Relaxed point defects in KCuHfSe2Te (Cmcm)

Each is one defect in a periodic cell, named by the atoms that it adds and removes. Nearby atoms may have rearranged, and its site needn't be the most stable one. Unless it was free, the lattice is the bulk crystal's, which may come from another functional.

One Cu vacancy (Cu9Hf10K10Se20Te10), relaxed in r2SCAN+rVV10:
59
Lattice="0 0 10.5115 -9.7845 -7.56 0 0 -15.12 21.023" pbc="T T T"
Se -1.953 -1.735 0.623
Te -5.866 -6.301 2.628
K -3.875 -3.525 2.628
Se -7.832 -9.295 4.632
Se -1.953 -1.735 4.632
Hf -5.857 -7.55 5.256
Se -3.907 -5.815 5.867
K -7.826 -11.666 7.884
Te -5.878 -8.809 7.884
Cu -7.836 -7.13 7.884
Cu -3.936 -7.125 7.884
K -1.958 -4.106 7.884
Te 0 -1.253 7.884
Se -3.907 -5.815 9.901
Se 0 -5.819 9.881
Hf -1.926 -7.593 10.531
Hf -5.857 -7.55 10.511
Se -7.832 -9.295 11.135
Se -3.935 -9.309 11.139
Te -7.923 -13.935 13.139
K -5.91 -11.085 13.139
Cu -7.829 -7.971 13.139
Cu -3.884 -7.964 13.139
Te -1.862 -6.375 13.139
K 0 -3.494 13.139
Se -3.935 -9.309 15.14
Se 0 -9.277 15.136
Hf -7.858 -15.153 15.747
Hf -1.926 -7.593 15.747
Se -5.878 -13.375 16.378
Se 0 -5.819 16.398
Te -7.81 -16.367 18.395
Cu -5.849 -14.685 18.395
Cu -1.949 -14.69 18.395
K -3.92 -11.651 18.395
K 0 -11.594 18.395
Te -1.975 -8.807 18.395
Cu 0 -7.151 18.395
Se -5.878 -13.375 20.412
Se -1.955 -13.368 20.4
Hf -7.858 -15.153 21.043
Hf -3.927 -15.11 21.023
Hf 0 -15.113 21.024
Se -5.849 -16.869 21.65
Se 0 -9.277 21.655
K -7.848 -18.533 23.651
Cu -5.9 -15.524 23.651
Cu -1.956 -15.531 23.651
Te -3.919 -13.861 23.651
Te 0 -13.851 23.651
K -1.936 -10.973 23.651
Se -5.849 -16.869 25.651
Hf -3.927 -15.11 26.279
Hf 0 -15.113 26.278
Se -7.829 -20.928 26.902
Se -1.955 -13.368 26.902
K -5.865 -19.211 28.907
Te -3.906 -16.369 28.907
Se -7.829 -20.928 30.911
